Relaxed point defects in InAlN2 (Pmc21)

Each is one defect in a periodic cell, named by the atoms that it adds and removes. Nearby atoms may have rearranged, and its site needn't be the most stable one. Unless it was free, the lattice is the bulk crystal's, which may come from another functional.

Co in place of one In atom (Al16CoIn15N32, charge +2), relaxed in HSE06:
64
Lattice="-6.5874 5.7712 5.372 -6.5874 5.7712 -5.372 -6.5874 -5.7712 5.372" pbc="T T T"
In -6.585 4.788 -2.671
N -9.852 6.871 -2.204
N -8.223 3.689 -1.903
N -4.944 3.69 -1.905
Al -11.586 3.816 -0.052
In -9.886 0.979 -0.03
In -6.583 1.026 -0.007
In -3.281 0.979 -0.031
Al -8.248 3.814 -0.01
Al -4.918 3.813 -0.012
In -9.892 6.792 0.006
Al -11.462 9.632 -0.048
N -13.17 10.754 0.422
N -9.93 4.645 0.495
N -13.171 4.693 0.51
N -6.583 4.675 0.545
N -11.762 1.931 0.666
N -8.273 2.101 0.776
N -4.894 2.101 0.776
N -11.549 7.942 0.775
In -6.584 -1 2.641
In -9.873 -1.006 2.68
In -3.292 -1.006 2.68
Al -14.768 1.921 2.687
Al -11.573 1.921 2.687
Al -8.243 1.964 2.668
Al -4.924 1.964 2.667
In -6.584 4.748 2.722
In -16.44 4.751 2.669
In -13.171 4.772 2.698
In -9.901 4.751 2.669
Al -14.8 7.754 2.668
Al -11.542 7.754 2.667
N -13.171 1.076 3.242
N -9.903 1.1 3.168
N -6.583 1.102 3.166
N -16.44 6.859 3.182
N -13.171 6.872 3.183
N -9.902 6.859 3.182
N -11.535 3.632 3.45
N -8.222 -2.086 3.462
N -4.944 -2.085 3.462
N -14.807 3.632 3.45
N -8.241 3.679 3.468
N -4.925 3.679 3.466
Al -8.169 -1.955 5.319
In -6.583 1.035 5.349
Al -8.291 3.861 5.326
Co -6.584 -4.767 5.363
In -13.171 0.999 5.399
In -9.862 1.021 5.378
Al -14.799 3.784 5.355
Al -11.542 3.784 5.355
N -13.171 4.681 5.843
N -9.824 -1.127 5.867
N -16.432 4.679 5.871
N -9.91 4.68 5.871
N -7.993 -3.84 6.038
N -8.205 2.17 6.148
N -14.809 2.077 6.216
N -11.533 2.078 6.215
Al -14.867 1.979 8.105
Al -11.475 1.98 8.104
N -13.17 1.108 8.897

Co in place of one In atom (Al16CoIn15N32, charge +1, atomic moments summing to 4.4 μB), relaxed in HSE06:
64
Lattice="-6.5874 5.7712 5.372 -6.5874 5.7712 -5.372 -6.5874 -5.7712 5.372" pbc="T T T"
In -6.584 4.779 -2.701
N -9.86 6.87 -2.199
N -8.222 3.682 -1.903
N -4.946 3.682 -1.903
In -9.9 0.99 -0.019
In -6.583 1.025 -0.004
In -3.267 0.991 -0.018
Al -11.566 3.807 -0.036
Al -8.24 3.814 -0.012
Al -4.926 3.815 -0.012
In -9.886 6.793 0.001
Al -11.504 9.619 -0.03
N -13.171 10.63 0.446
N -13.17 4.692 0.508
N -9.912 4.659 0.495
N -6.584 4.68 0.534
N -11.683 2.003 0.714
N -8.264 2.101 0.777
N -4.903 2.102 0.778
N -11.538 7.915 0.781
In -9.877 -1.01 2.681
In -6.584 -1.005 2.657
In -3.289 -1.009 2.68
Al -14.783 1.936 2.672
Al -11.558 1.937 2.671
Al -8.239 1.965 2.667
Al -4.927 1.965 2.668
In -16.451 4.751 2.674
In -13.171 4.765 2.693
In -9.889 4.752 2.673
In -6.584 4.765 2.719
Al -14.808 7.746 2.67
Al -11.534 7.746 2.671
N -13.171 1.081 3.219
N -9.895 1.099 3.172
N -6.583 1.099 3.17
N -16.452 6.86 3.184
N -13.171 6.867 3.185
N -9.89 6.861 3.185
N -8.226 -2.091 3.467
N -4.94 -2.091 3.465
N -14.812 3.644 3.459
N -11.53 3.644 3.458
N -8.236 3.674 3.47
N -4.932 3.675 3.47
Al -8.188 -1.964 5.337
Al -8.25 3.848 5.342
Co -6.583 -4.753 5.357
In -13.171 1.005 5.381
In -9.868 1.021 5.372
In -6.583 1.029 5.355
Al -14.809 3.792 5.357
Al -11.533 3.792 5.356
N -9.842 -1.113 5.867
N -16.449 4.677 5.87
N -13.171 4.681 5.852
N -9.892 4.678 5.87
N -8.071 -3.769 6.087
N -14.81 2.087 6.198
N -11.531 2.088 6.196
N -8.216 2.144 6.153
Al -14.837 1.969 8.089
Al -11.504 1.969 8.088
N -13.17 1.107 8.774

Co in place of one In atom (Al16CoIn15N32, atomic moments summing to 3.6 μB), relaxed in HSE06:
64
Lattice="-6.5874 5.7712 5.372 -6.5874 5.7712 -5.372 -6.5874 -5.7712 5.372" pbc="T T T"
In -6.583 4.78 -2.735
N -9.863 6.866 -2.197
N -8.218 3.681 -1.905
N -4.95 3.681 -1.903
In -9.932 1.01 -0.006
In -6.583 1.022 -0.005
In -3.236 1.01 -0.005
Al -11.559 3.792 -0.022
Al -8.234 3.813 -0.014
Al -4.933 3.814 -0.012
In -9.88 6.793 -0.001
Al -11.527 9.616 -0.023
N -13.171 10.583 0.437
N -13.171 4.699 0.501
N -9.901 4.667 0.494
N -6.584 4.675 0.532
N -11.661 2.044 0.744
N -8.26 2.098 0.773
N -4.907 2.098 0.774
N -11.531 7.904 0.783
In -9.878 -1.015 2.681
In -6.583 -1.013 2.667
In -3.289 -1.015 2.679
Al -14.786 1.946 2.656
Al -11.555 1.946 2.656
Al -8.239 1.966 2.662
Al -4.927 1.965 2.664
In -13.171 4.76 2.684
In -9.884 4.754 2.676
In -6.583 4.783 2.728
Al -14.814 7.743 2.671
Al -11.528 7.744 2.673
N -13.171 1.083 3.218
N -9.891 1.095 3.174
N -6.584 1.097 3.17
N -16.458 6.862 3.186
N -13.171 6.865 3.184
N -9.884 6.863 3.187
N -8.229 -2.097 3.469
N -4.938 -2.097 3.468
N -14.812 3.651 3.466
N -11.528 3.651 3.465
N -8.236 3.667 3.47
N -4.931 3.667 3.47
Al -8.195 -1.979 5.35
Al -8.227 3.845 5.348
Co -6.584 -4.757 5.369
In -13.171 1.003 5.381
In -9.875 1.021 5.37
In -6.583 1.031 5.357
Al -14.815 3.799 5.359
Al -11.526 3.799 5.358
N -9.853 -1.104 5.867
N -16.458 4.68 5.869
N -13.171 4.681 5.86
N -9.884 4.68 5.868
N -8.094 -3.727 6.117
N -14.811 2.095 6.188
N -11.53 2.096 6.188
N -8.224 2.132 6.154
In -9.87 -1.018 8.05
Al -14.809 1.952 8.086
Al -11.533 1.952 8.085
N -13.171 1.094 8.714

Co in place of one In atom (Al16CoIn15N32, charge -1, atomic moments summing to 2.8 μB), relaxed in HSE06:
64
Lattice="-6.5874 5.7712 5.372 -6.5874 5.7712 -5.372 -6.5874 -5.7712 5.372" pbc="T T T"
In -6.584 4.782 -2.758
In -9.872 4.755 -2.692
N -9.868 6.864 -2.192
N -8.215 3.676 -1.901
N -4.951 3.677 -1.902
In -9.946 1.023 0.003
In -6.584 1.018 -0.007
In -3.221 1.022 0.002
Al -11.546 3.779 -0.011
Al -8.227 3.81 -0.011
Al -4.94 3.811 -0.012
In -9.874 6.792 -0.004
Al -11.541 9.61 -0.018
N -13.17 4.699 0.494
N -9.885 4.678 0.495
N -6.583 4.671 0.531
N -13.17 10.506 0.457
N -11.595 2.081 0.773
N -8.247 2.094 0.774
N -4.921 2.095 0.772
N -11.524 7.889 0.782
Al -14.791 1.956 2.645
Al -11.55 1.956 2.645
In -9.881 -1.016 2.679
In -6.583 -1.018 2.681
Al -8.238 1.963 2.66
Al -4.929 1.963 2.659
In -13.17 4.753 2.674
In -9.88 4.755 2.677
In -6.585 4.8 2.743
Al -14.818 7.741 2.672
Al -11.525 7.741 2.67
N -13.171 1.088 3.224
N -9.887 1.093 3.182
N -6.583 1.094 3.173
N -16.458 6.861 3.185
N -13.171 6.862 3.182
N -9.884 6.863 3.184
N -8.234 -2.098 3.47
N -4.932 -2.098 3.471
N -14.813 3.661 3.473
N -11.528 3.662 3.473
N -8.237 3.659 3.471
N -4.931 3.659 3.469
Co -6.583 -4.742 5.358
Al -8.208 -1.992 5.361
In -13.171 1.003 5.39
In -9.879 1.021 5.369
In -6.584 1.028 5.361
Al -14.819 3.804 5.36
Al -11.523 3.804 5.361
Al -8.213 3.839 5.357
N -9.869 -1.094 5.865
N -16.46 4.68 5.868
N -13.171 4.681 5.869
N -9.882 4.68 5.869
N -8.16 -3.69 6.144
N -14.818 2.104 6.178
N -11.524 2.104 6.178
N -8.23 2.118 6.156
In -9.873 -1.017 8.049
Al -14.796 1.947 8.077
Al -11.545 1.947 8.078
N -13.171 1.102 8.618

Co in place of one In atom (Al16CoIn15N32, charge -2, atomic moments summing to 2.2 μB), loosely relaxed in HSE06:
64
Lattice="-6.5874 5.7712 5.372 -6.5874 5.7712 -5.372 -6.5874 -5.7712 5.372" pbc="T T T"
In -6.584 4.78 -2.757
N -9.87 6.868 -2.192
N -8.217 3.672 -1.9
N -4.95 3.672 -1.9
In -9.944 1.021 0.003
In -6.584 1.015 -0.004
In -3.223 1.021 0.002
Al -11.547 3.779 -0.014
Al -8.229 3.813 -0.013
Al -4.937 3.813 -0.014
In -9.876 6.789 -0.004
Al -11.543 9.612 -0.018
N -13.17 4.693 0.497
N -9.887 4.672 0.495
N -6.583 4.667 0.527
N -13.171 10.504 0.458
N -11.591 2.086 0.775
N -8.247 2.101 0.776
N -4.92 2.101 0.776
N -11.522 7.896 0.785
Al -14.793 1.953 2.643
Al -11.549 1.954 2.643
In -9.879 -1.015 2.681
In -6.582 -1.015 2.683
In -3.287 -1.015 2.681
Al -8.237 1.963 2.659
Al -4.93 1.963 2.659
In -13.17 4.757 2.679
In -9.881 4.757 2.679
In -6.583 4.799 2.738
Al -14.819 7.74 2.669
Al -11.524 7.74 2.668
N -13.171 1.09 3.22
N -9.885 1.097 3.181
N -6.583 1.1 3.175
N -16.46 6.868 3.186
N -13.171 6.869 3.184
N -9.883 6.868 3.185
N -8.233 -2.105 3.471
N -4.933 -2.106 3.471
N -14.814 3.654 3.475
N -11.528 3.654 3.475
N -8.235 3.657 3.471
N -4.931 3.657 3.471
Co -6.584 -4.74 5.352
Al -8.207 -1.992 5.358
In -13.171 1.002 5.389
In -9.877 1.018 5.369
In -6.583 1.027 5.364
Al -14.82 3.807 5.359
Al -11.521 3.807 5.359
Al -8.211 3.841 5.354
N -9.866 -1.099 5.866
N -16.462 4.677 5.868
N -13.171 4.676 5.869
N -9.879 4.677 5.868
N -8.163 -3.686 6.147
N -14.817 2.109 6.178
N -11.525 2.109 6.177
N -8.232 2.125 6.157
In -9.873 -1.015 8.051
Al -14.795 1.945 8.074
Al -11.547 1.945 8.073
N -13.171 1.102 8.615
